Relaxed structures from a DFT study of P substituting for Si at the coincidence interface of C54 TiSi2(001) with Si-terminated 3C-SiC(111)

They can include metastable forms and reference structures, such as a clean host or a free molecule. Learned potentials proposed many of the starting structures, and made any amorphous part.

A periodic cell (C28PSi69Ti21), relaxed in r2SCAN with the first 23 atoms held:
119
Lattice="7.1153 4.1324 0 -7.1577 4.1324 0 -0.29 -1.2874 25.1803" pbc="T T T"
Si -1.06 2.913 21.237
Si 0.956 5.28 21.221
Si -0.024 -0.039 21.256
Si 2.013 2.316 21.264
Si -4.133 3.515 21.3
Si 4.022 4.667 21.301
Si -2.12 5.855 21.264
C 3.356 1.147 21.791
C 0.277 1.771 21.862
C -2.76 2.281 21.937
C -5.852 2.922 21.937
C 5.426 3.492 21.93
C 2.333 4.121 21.936
C -0.731 4.649 21.858
Ti -1.344 1.059 23.666
Si -1.376 4.418 23.725
Si 1.046 -0.406 23.824
Si 0.933 2.021 23.757
Si 5.71 2.688 23.832
Si -3.173 2.805 23.844
Si 2.775 3.618 23.831
Ti 0.907 5.341 23.764
Ti 3.352 1.139 23.972
Ti 0.073 4.503 0.62
Si -2.313 3.011 0.742
Ti -4.599 4.476 0.741
Ti 4.755 4.519 0.739
Si 0.13 1.763 0.773
Si 2.491 5.973 0.754
Si 0.015 7.242 0.798
Si 2.402 3.079 0.892
Si -2.261 5.929 0.89
Ti 0.115 0.37 2.916
Si 2.504 1.734 2.921
Si -2.221 1.751 2.913
Si -4.707 3.112 2.916
Si 0.055 3.118 2.857
Si 4.833 3.141 2.922
Ti -2.288 4.471 2.907
Ti 2.461 4.532 2.918
Si 0.122 5.881 2.864
Si -1.1 1.038 5.019
Ti 1.288 2.439 5.023
Ti -3.454 2.456 5.043
Si -5.805 3.818 5.038
Si 3.685 3.827 5.042
Si -1.042 3.866 5.016
Si -3.499 5.189 5.049
Si 1.24 5.189 5.045
Ti -1.096 6.57 5.023
Ti -1.092 2.457 7.094
Si 1.347 3.849 7.129
Si 6.112 3.844 7.139
Si 3.656 5.184 7.146
Si 1.307 1.008 7.151
Ti 3.698 2.456 7.195
Si -3.45 3.864 7.193
Si -1.156 5.183 7.166
Ti 1.277 6.569 7.217
Si 0.231 1.975 9.089
Si -2.277 3.074 9.24
Ti 4.911 4.526 9.239
Si 2.452 3.128 9.347
Ti 0.144 4.518 9.274
Si 2.553 5.831 9.319
Ti -4.675 4.513 9.43
Si -2.239 5.957 9.392
Si -0.052 7.128 9.37
P 0.286 0.65 10.869
Si -2.474 1.658 11.399
Si 3.2 2.057 11.398
Si 0.085 3.198 11.421
Ti -2.229 4.362 11.383
Si -4.421 2.947 11.518
Si 0.117 5.702 11.531
Ti 2.38 4.416 11.65
Ti 5.48 3.388 11.807
Si -0.007 -0.083 13.725
Si 2.027 2.316 13.65
Si -1.057 2.949 13.693
Si 4.076 4.735 13.719
Si -2.129 5.744 13.729
Si -4.153 3.473 13.788
Si 0.912 5.309 13.795
C 0.31 1.721 14.28
C 5.374 3.453 14.284
C 2.335 4.113 14.267
C -2.742 2.337 14.395
C -5.837 2.905 14.435
C -0.729 4.666 14.442
C -3.832 5.254 14.396
Si 0.306 1.721 16.21
Si 5.385 3.483 16.209
Si 2.33 4.095 16.213
Si -2.756 2.32 16.265
Si -5.833 2.909 16.29
Si -0.743 4.673 16.291
Si -3.813 5.267 16.267
C -1.393 1.122 16.837
C 3.687 2.917 16.844
C 0.636 3.491 16.848
C 1.655 0.549 16.885
C -4.458 1.717 16.869
C -2.446 4.089 16.891
C -0.419 6.453 16.879
Si -1.396 1.128 18.741
Si 0.628 3.487 18.74
Si 1.665 0.552 18.77
Si -4.45 1.719 18.759
Si 3.691 2.913 18.75
Si -2.448 4.09 18.77
Si -0.418 6.461 18.756
C -0.033 -0.037 19.375
C 1.987 2.336 19.367
C -1.083 2.9 19.351
C -4.139 3.478 19.391
C 4.029 4.671 19.393
C 0.957 5.268 19.359
C -2.099 5.87 19.37

A periodic cell (C28PSi69Ti21), relaxed in r2SCAN with the first 23 atoms held:
119
Lattice="7.1153 4.1324 0 -7.1577 4.1324 0 -0.29 -1.2874 25.1803" pbc="T T T"
Si -1.06 2.913 21.237
Si 0.956 5.28 21.221
Si -0.024 -0.039 21.256
Si 2.013 2.316 21.264
Si -4.133 3.515 21.3
Si 4.022 4.667 21.301
Si -2.12 5.855 21.264
C 3.356 1.147 21.791
C 0.277 1.771 21.862
C -2.76 2.281 21.937
C -5.852 2.922 21.937
C 5.426 3.492 21.93
C 2.333 4.121 21.936
C -0.731 4.649 21.858
Ti -1.344 1.059 23.666
Si -1.376 4.418 23.725
Si 1.046 -0.406 23.824
Si 0.933 2.021 23.757
Si 5.71 2.688 23.832
Si -3.173 2.805 23.844
Si 2.775 3.618 23.831
Ti 0.907 5.341 23.764
Ti 3.352 1.139 23.972
Ti 0.069 4.498 0.624
Si -2.318 3.007 0.743
Ti -4.604 4.471 0.744
Ti 4.753 4.515 0.741
Si 0.128 1.756 0.775
Si 2.488 5.967 0.758
Si 0.012 7.237 0.801
Si 2.398 3.076 0.895
Si -2.264 5.925 0.893
Ti 0.107 0.365 2.921
Si -2.229 1.746 2.915
Si 2.498 1.727 2.925
Si -4.717 3.107 2.92
Si 0.049 3.111 2.857
Si 4.825 3.135 2.928
Ti -2.296 4.467 2.91
Ti 2.455 4.524 2.929
Si 0.115 5.875 2.872
Si -1.119 1.031 5.023
Ti -3.468 2.443 5.046
Ti 1.276 2.431 5.027
Si -5.812 3.815 5.045
Si -1.055 3.842 5.009
Ti -1.105 6.561 5.031
Si 3.678 3.809 5.06
Si -3.513 5.182 5.06
Si 1.231 5.176 5.058
Ti -1.089 2.438 7.111
Si 6.117 3.858 7.147
Si -1.154 5.147 7.134
Si 1.282 1.007 7.154
Si -3.458 3.839 7.184
Si 1.323 3.827 7.152
Si 3.636 5.173 7.154
Ti 1.252 6.564 7.222
Ti 3.699 2.437 7.253
Si 0.192 1.877 9.15
Si -2.301 2.993 9.246
Ti 4.844 4.457 9.246
Ti 0.08 4.514 9.28
Si 2.519 5.845 9.312
Si 2.372 3.131 9.378
Ti -4.658 4.526 9.406
P -2.231 5.975 9.402
Si -0.044 7.201 9.397
Si 0.434 0.582 11.161
Ti -2.263 4.435 11.303
Si -2.459 1.647 11.37
Si 0.049 3.143 11.407
Si 2.975 2.003 11.463
Si -4.43 2.998 11.496
Si 0.118 5.711 11.514
Ti 2.369 4.477 11.599
Ti 5.353 3.312 11.782
Si 0.01 -0.045 13.699
Si 2.037 2.293 13.682
Si -1.046 2.955 13.685
Si 4.06 4.738 13.699
Si -2.127 5.744 13.726
Si -4.141 3.489 13.775
Si 0.913 5.315 13.782
C 5.39 3.467 14.247
C 0.309 1.733 14.301
C 2.33 4.111 14.267
C -2.736 2.341 14.375
C -5.837 2.92 14.412
C -0.727 4.672 14.432
C -3.816 5.251 14.424
Si 0.306 1.727 16.221
Si 5.389 3.489 16.195
Si 2.329 4.098 16.21
Si -2.754 2.324 16.253
Si -5.833 2.918 16.276
Si -0.74 4.677 16.285
Si -3.804 5.266 16.279
C -1.394 1.125 16.833
C 3.692 2.923 16.838
C 0.637 3.497 16.85
C 1.657 0.552 16.887
C -4.458 1.723 16.857
C -2.439 4.088 16.893
C -0.417 6.458 16.868
Si -1.398 1.129 18.74
Si 3.694 2.917 18.747
Si 0.63 3.49 18.741
Si 1.666 0.554 18.771
Si -4.449 1.723 18.754
Si -2.444 4.089 18.77
Si -0.417 6.464 18.751
C -0.033 -0.035 19.374
C 1.989 2.338 19.365
C -1.081 2.9 19.352
C -4.137 3.479 19.39
C 4.028 4.674 19.391
C 0.958 5.272 19.357
C -2.098 5.871 19.367

A slab (C28PSi69Ti21), relaxed in r2SCAN with the first 23 atoms held:
119
Lattice="7.1153 4.1324 0 -7.1577 4.1324 0 0 0 36.32" pbc="T T F"
Si 2.013 2.316 14.02
Si -1.06 2.913 13.993
Si 0.956 5.28 13.977
Si -2.12 5.855 14.02
Si -0.066 8.226 14.012
Si -4.133 3.515 14.056
Si 4.022 4.667 14.057
C -3.802 5.279 14.547
C 0.277 1.771 14.618
C -0.731 4.649 14.614
C -2.76 2.281 14.693
C 5.426 3.492 14.686
C 2.333 4.121 14.692
C 1.263 7.054 14.693
Ti -1.344 1.059 16.422
Si 0.933 2.021 16.514
Si -1.376 4.418 16.481
Ti 0.907 5.341 16.52
Si -3.173 2.805 16.6
Si 2.775 3.618 16.587
Si -6.112 3.726 16.58
Si -1.448 6.82 16.588
Ti -3.806 5.271 16.728
P 2.667 5.863 4.767
Si -2.09 5.857 6.419
Si 2.003 2.321 6.51
Si -1.06 2.907 6.514
Si -4.148 3.346 6.487
Si 3.917 4.786 6.485
Si 1.121 5.319 6.491
Si -0.051 8.221 6.513
C 5.345 3.534 6.985
C -0.667 4.711 6.995
C -3.792 5.205 6.993
C 0.305 1.729 7.104
C -2.724 2.335 7.203
C 2.334 4.055 7.199
C 1.276 7.059 7.204
Si 5.374 3.509 8.945
Si -0.712 4.695 8.95
Si 0.305 1.728 9.004
Si -2.74 2.324 9.048
Si 2.33 4.072 9.045
Si -3.789 5.249 8.95
Si 1.292 7.052 9.049
C -1.39 1.123 9.624
C 3.701 2.89 9.601
C 0.618 3.504 9.62
C -2.414 4.106 9.602
C -5.478 4.691 9.63
C 2.666 5.855 9.649
C -0.417 6.461 9.598
Si -1.395 1.125 11.509
Si 3.7 2.898 11.504
Si 0.616 3.497 11.503
Si -2.432 4.102 11.505
Si -5.477 4.691 11.519
Si 2.672 5.859 11.524
Si -0.416 6.461 11.493
C 1.986 2.341 12.12
C -1.087 2.902 12.112
C -4.125 3.486 12.142
C 0.958 5.275 12.116
C -2.089 5.869 12.126
C -0.065 8.227 12.125
C 4.031 4.665 12.152
Ti -0.231 3.201 18.557
Si -0.166 0.465 18.717
Si -2.61 1.711 18.678
Ti -4.901 3.177 18.685
Ti 4.453 3.219 18.677
Si 2.183 4.673 18.695
Si -0.289 5.938 18.74
Si 2.098 1.778 18.828
Si -2.562 4.633 18.831
Si -0.265 1.813 20.802
Ti -2.6 3.166 20.844
Si -0.193 4.579 20.808
Ti 2.149 3.23 20.857
Si -4.972 4.564 20.863
Si 4.58 4.581 20.862
Si 2.091 5.946 20.862
Si -2.64 5.972 20.867
Ti -0.245 7.333 20.862
Ti 0.966 1.138 22.965
Si -1.365 2.544 22.975
Si 3.367 2.532 22.983
Si -3.82 3.869 22.976
Si 0.915 3.864 22.988
Si 5.683 3.862 22.977
Ti -1.419 5.255 22.971
Ti 3.335 5.263 22.991
Si 0.979 6.649 22.984
Ti -1.421 1.132 25.084
Si -3.765 2.538 25.116
Si 0.99 2.542 25.107
Si -6.189 3.863 25.097
Si -1.46 3.873 25.138
Si 3.289 3.878 25.137
Ti -3.791 5.269 25.098
Ti 0.953 5.265 25.134
Si -1.376 6.64 25.116
Si -0.083 0.644 27.125
Si -2.624 1.775 27.237
Si 2.148 1.807 27.233
Ti 4.54 3.146 27.213
Ti -4.988 3.212 27.287
Ti -0.222 3.236 27.304
Si -2.634 4.582 27.284
Si 2.172 4.616 27.313
Si -0.276 5.883 27.284
Si 0.009 7.562 29.053
Si -4.345 4.805 29.296
Ti -2.479 3.026 29.372
Ti 2.259 3.176 29.36
Si 4.533 4.595 29.35
Ti -1.798 5.788 29.383
Si -0.18 1.762 29.476
Si -0.051 4.067 29.91

A slab (C28PSi69Ti21, net moment 1 μB), relaxed in r2SCAN with the first 23 atoms held:
119
Lattice="7.1153 4.1324 0 -7.1577 4.1324 0 0 0 36.32" pbc="T T F"
Si 2.013 2.316 14.02
Si -1.06 2.913 13.993
Si 0.956 5.28 13.977
Si -2.12 5.855 14.02
Si -0.066 8.226 14.012
Si -4.133 3.515 14.056
Si 4.022 4.667 14.057
C -3.802 5.279 14.547
C 0.277 1.771 14.618
C -0.731 4.649 14.614
C -2.76 2.281 14.693
C 5.426 3.492 14.686
C 2.333 4.121 14.692
C 1.263 7.054 14.693
Ti -1.344 1.059 16.422
Si 0.933 2.021 16.514
Si -1.376 4.418 16.481
Ti 0.907 5.341 16.52
Si -3.173 2.805 16.6
Si 2.775 3.618 16.587
Si -6.112 3.726 16.58
Si -1.448 6.82 16.588
Ti -3.806 5.271 16.728
Si 2.006 2.318 6.502
Si -1.057 2.916 6.505
Si -4.112 3.499 6.5
Si 4.035 4.677 6.502
Si 0.969 5.273 6.504
Si -2.089 5.854 6.5
Si -0.063 8.226 6.504
C 0.304 1.733 7.103
C -2.753 2.316 7.102
C 5.397 3.494 7.098
C 2.332 4.092 7.1
C -0.728 4.682 7.11
C -3.79 5.271 7.102
C 1.302 7.046 7.101
Si 0.304 1.729 9.001
Si -2.756 2.318 8.999
Si 5.394 3.498 8.995
Si 2.331 4.09 8.998
Si -0.733 4.682 9.003
Si -3.792 5.273 8.999
Si 1.302 7.044 9
C -1.395 1.134 9.616
C 3.695 2.912 9.617
C 0.629 3.503 9.615
C -2.433 4.091 9.619
C -5.487 4.682 9.622
C 2.664 5.857 9.62
C -0.396 6.454 9.614
Si -1.398 1.134 11.507
Si 3.695 2.909 11.511
Si 0.625 3.494 11.501
Si -2.439 4.093 11.512
Si -5.484 4.683 11.516
Si 2.671 5.859 11.512
Si -0.405 6.46 11.501
C 1.986 2.336 12.121
C -1.083 2.905 12.113
C -4.131 3.482 12.143
C 0.964 5.272 12.117
C -2.089 5.87 12.121
C -0.07 8.229 12.126
C 4.029 4.672 12.152
Ti -0.231 3.203 18.558
Si -0.167 0.468 18.715
Si -2.612 1.713 18.679
Ti -4.901 3.179 18.684
Ti 4.453 3.22 18.678
Si 2.183 4.674 18.693
Si -0.29 5.941 18.737
Si 2.099 1.778 18.827
Si -2.562 4.631 18.831
Si -0.267 1.813 20.802
Ti -2.604 3.167 20.849
Si -0.197 4.582 20.807
Ti 2.147 3.232 20.853
Si -4.974 4.567 20.864
Si 4.577 4.584 20.862
Si 2.087 5.946 20.858
Si -2.64 5.97 20.867
Ti -0.25 7.336 20.857
Ti 0.966 1.145 22.973
Si -1.366 2.539 22.976
Si 3.361 2.527 22.979
Si -3.823 3.873 22.985
Si 0.913 3.869 22.972
Si 5.684 3.872 22.973
Ti -1.421 5.255 22.976
Ti 3.33 5.269 22.989
Si 0.981 6.664 22.968
Ti -1.414 1.123 25.098
Si -3.748 2.537 25.124
Si 0.962 2.56 25.112
Si -1.454 3.848 25.134
Si -6.198 3.859 25.089
Si 3.301 3.872 25.102
Ti -3.791 5.276 25.111
Ti 0.941 5.273 25.096
Si -1.401 6.655 25.111
Si -0.093 0.572 27.164
Si 2.087 1.81 27.225
Ti 4.454 3.116 27.23
Si 2.108 4.576 27.217
Si -0.306 5.92 27.204
Si -2.605 1.715 27.256
Ti -4.944 3.238 27.287
Si -2.588 4.575 27.279
Ti -0.243 3.225 27.362
Si 0.271 7.393 29.071
Si -4.124 4.96 29.241
Si 2.471 5.77 29.25
Ti -2.447 2.994 29.383
Ti 2.15 3.226 29.378
Si 4.67 4.473 29.422
Ti -1.676 5.826 29.376
Si -0.116 1.667 29.479
P -0.186 3.92 29.929

A slab (C28PSi69Ti21, net moment 1 μB), relaxed in r2SCAN with the first 23 atoms held:
119
Lattice="7.1153 4.1324 0 -7.1577 4.1324 0 0 0 36.32" pbc="T T F"
Si 2.013 2.316 14.02
Si -1.06 2.913 13.993
Si 0.956 5.28 13.977
Si -2.12 5.855 14.02
Si -0.066 8.226 14.012
Si -4.133 3.515 14.056
Si 4.022 4.667 14.057
C -3.802 5.279 14.547
C 0.277 1.771 14.618
C -0.731 4.649 14.614
C -2.76 2.281 14.693
C 5.426 3.492 14.686
C 2.333 4.121 14.692
C 1.263 7.054 14.693
Ti -1.344 1.059 16.422
Si 0.933 2.021 16.514
Si -1.376 4.418 16.481
Ti 0.907 5.341 16.52
Si -3.173 2.805 16.6
Si 2.775 3.618 16.587
Si -6.112 3.726 16.58
Si -1.448 6.82 16.588
Ti -3.806 5.271 16.728
Si 2.006 2.318 6.502
Si -1.057 2.916 6.505
Si -4.112 3.499 6.5
Si 4.035 4.677 6.502
Si 0.969 5.273 6.504
Si -2.089 5.854 6.5
Si -0.063 8.226 6.504
C 0.304 1.733 7.104
C -2.753 2.316 7.103
C 5.397 3.494 7.098
C 2.332 4.092 7.1
C -0.728 4.682 7.111
C -3.79 5.271 7.102
C 1.302 7.046 7.101
Si 0.304 1.729 9.001
Si -2.756 2.318 8.999
Si 5.394 3.498 8.995
Si 2.331 4.09 8.998
Si -0.733 4.682 9.003
Si -3.792 5.273 8.999
Si 1.302 7.044 9
C -1.395 1.134 9.617
C 3.695 2.912 9.617
C 0.629 3.503 9.615
C -2.433 4.091 9.619
C -5.487 4.682 9.622
C 2.664 5.857 9.62
C -0.396 6.454 9.615
Si -1.398 1.134 11.507
Si 3.695 2.909 11.511
Si 0.625 3.494 11.501
Si -2.439 4.093 11.512
Si -5.484 4.684 11.516
Si 2.671 5.859 11.512
Si -0.405 6.46 11.501
C 1.986 2.336 12.121
C -1.083 2.905 12.113
C -4.131 3.482 12.143
C 0.964 5.272 12.117
C -2.089 5.87 12.121
C -0.07 8.229 12.126
C 4.029 4.672 12.152
Ti -0.229 3.205 18.557
Si -0.165 0.469 18.716
Si -2.611 1.715 18.68
Ti -4.899 3.18 18.683
Ti 4.456 3.222 18.68
Si 2.185 4.676 18.693
Si -0.289 5.941 18.739
Si 2.102 1.779 18.828
Si -2.56 4.633 18.831
Si -0.264 1.817 20.801
Si -0.192 4.583 20.809
Ti -2.601 3.169 20.85
Ti 2.149 3.233 20.853
Si -4.97 4.568 20.862
Si 4.58 4.586 20.863
Si 2.091 5.945 20.858
Si -2.634 5.971 20.867
Ti -0.245 7.337 20.859
Ti 0.968 1.139 22.967
Si -1.361 2.544 22.973
Si 3.361 2.521 22.974
Si -3.825 3.87 22.987
Si 0.922 3.871 22.979
Si 5.692 3.871 22.974
Ti -1.417 5.256 22.979
Ti 3.335 5.276 22.992
Si 0.988 6.662 22.974
Ti -1.41 1.134 25.088
Si -3.754 2.548 25.145
Si 0.975 2.549 25.098
Si -1.468 3.843 25.135
Si -6.201 3.858 25.104
Si 3.318 3.867 25.083
Ti -3.784 5.273 25.11
Ti 0.94 5.273 25.11
Si -1.382 6.656 25.108
Si -0.084 0.584 27.135
Si 2.111 1.793 27.212
Ti 4.486 3.143 27.198
Si 2.142 4.561 27.202
Si -2.6 1.717 27.285
Ti -4.977 3.189 27.346
Ti -0.233 3.193 27.333
Si -2.581 4.592 27.309
Si -0.343 5.865 27.252
Si 0.134 7.433 29.009
Ti 2.204 3.177 29.332
Si -4.145 4.891 29.266
Si 2.41 5.709 29.307
Ti -2.38 3.016 29.416
Si 4.538 4.483 29.488
Ti -1.902 6.068 29.473
P -0.066 2.253 29.71
Si -0.004 4.502 29.808

A slab (C28PSi69Ti21, net moment 7 μB), relaxed in r2SCAN with the first 23 atoms held:
119
Lattice="7.1153 4.1324 0 -7.1577 4.1324 0 0 0 36.32" pbc="T T F"
Si 2.013 2.316 14.02
Si -1.06 2.913 13.993
Si 0.956 5.28 13.977
Si -2.12 5.855 14.02
Si -0.066 8.226 14.012
Si -4.133 3.515 14.056
Si 4.022 4.667 14.057
C -3.802 5.279 14.547
C 0.277 1.771 14.618
C -0.731 4.649 14.614
C -2.76 2.281 14.693
C 5.426 3.492 14.686
C 2.333 4.121 14.692
C 1.263 7.054 14.693
Ti -1.344 1.059 16.422
Si 0.933 2.021 16.514
Si -1.376 4.418 16.481
Ti 0.907 5.341 16.52
Si -3.173 2.805 16.6
Si 2.775 3.618 16.587
Si -6.112 3.726 16.58
Si -1.448 6.82 16.588
Ti -3.806 5.271 16.728
Si 2.005 2.319 6.498
Si -1.055 2.908 6.499
Si -4.116 3.5 6.498
Si 4.033 4.681 6.498
Si 0.971 5.271 6.499
Si -2.091 5.861 6.495
Si -0.061 8.222 6.5
C 0.308 1.728 7.106
C -2.754 2.319 7.104
C 5.396 3.499 7.101
C 2.334 4.09 7.103
C -0.729 4.681 7.101
C -3.789 5.272 7.103
C 1.302 7.042 7.106
Si 0.305 1.727 9.002
Si -2.756 2.319 9
Si 5.393 3.5 8.996
Si 2.332 4.089 8.999
Si -0.733 4.682 8.998
Si -3.791 5.273 8.999
Si 1.302 7.042 9.002
C -1.395 1.136 9.617
C 3.696 2.912 9.618
C 0.629 3.503 9.613
C -2.432 4.092 9.618
C -5.486 4.681 9.623
C 2.664 5.856 9.621
C -0.397 6.454 9.614
Si -1.398 1.135 11.507
Si 3.695 2.909 11.511
Si 0.625 3.495 11.5
Si -2.438 4.093 11.511
Si -5.484 4.683 11.517
Si 2.671 5.859 11.512
Si -0.405 6.46 11.5
C 1.986 2.336 12.121
C -1.083 2.905 12.113
C -4.131 3.482 12.143
C 0.964 5.272 12.117
C -2.089 5.87 12.121
C -0.07 8.229 12.125
C 4.029 4.672 12.152
Ti -0.231 3.201 18.558
Si -0.166 0.466 18.715
Si -2.612 1.712 18.679
Ti -4.9 3.178 18.683
Ti 4.454 3.219 18.679
Si 2.185 4.674 18.692
Si -0.289 5.939 18.738
Si 2.099 1.776 18.828
Si -2.561 4.63 18.831
Si -0.261 1.811 20.802
Ti -2.598 3.166 20.849
Si -0.191 4.58 20.807
Ti 2.153 3.23 20.853
Si -4.969 4.566 20.864
Si 4.583 4.583 20.862
Si 2.093 5.944 20.858
Si -2.634 5.967 20.867
Ti -0.244 7.334 20.857
Ti 0.971 1.14 22.973
Si -1.36 2.535 22.976
Si 3.367 2.523 22.979
Si -3.818 3.869 22.984
Si 0.918 3.864 22.971
Si 5.688 3.868 22.973
Ti -1.415 5.251 22.976
Ti 3.336 5.265 22.989
Si 0.987 6.661 22.968
Ti -1.404 1.118 25.097
Si -3.738 2.533 25.123
Si 0.973 2.555 25.111
Si -1.445 3.843 25.134
Si -6.189 3.855 25.089
Si 3.311 3.867 25.101
Ti -3.781 5.272 25.11
Ti 0.95 5.269 25.095
Si -1.391 6.65 25.111
Si -0.084 0.567 27.163
Si 2.097 1.804 27.224
Ti 4.464 3.111 27.229
Si 2.118 4.57 27.215
Si -0.295 5.915 27.203
Si -2.596 1.71 27.254
Ti -4.934 3.232 27.285
Si -2.578 4.571 27.278
Ti -0.232 3.22 27.361
Si 0.283 7.388 29.07
Si -4.114 4.954 29.242
Si 2.486 5.763 29.246
Ti -2.434 2.988 29.381
Ti 2.163 3.22 29.377
Si 4.683 4.467 29.422
Ti -1.665 5.82 29.375
Si -0.103 1.664 29.478
P -0.173 3.917 29.927
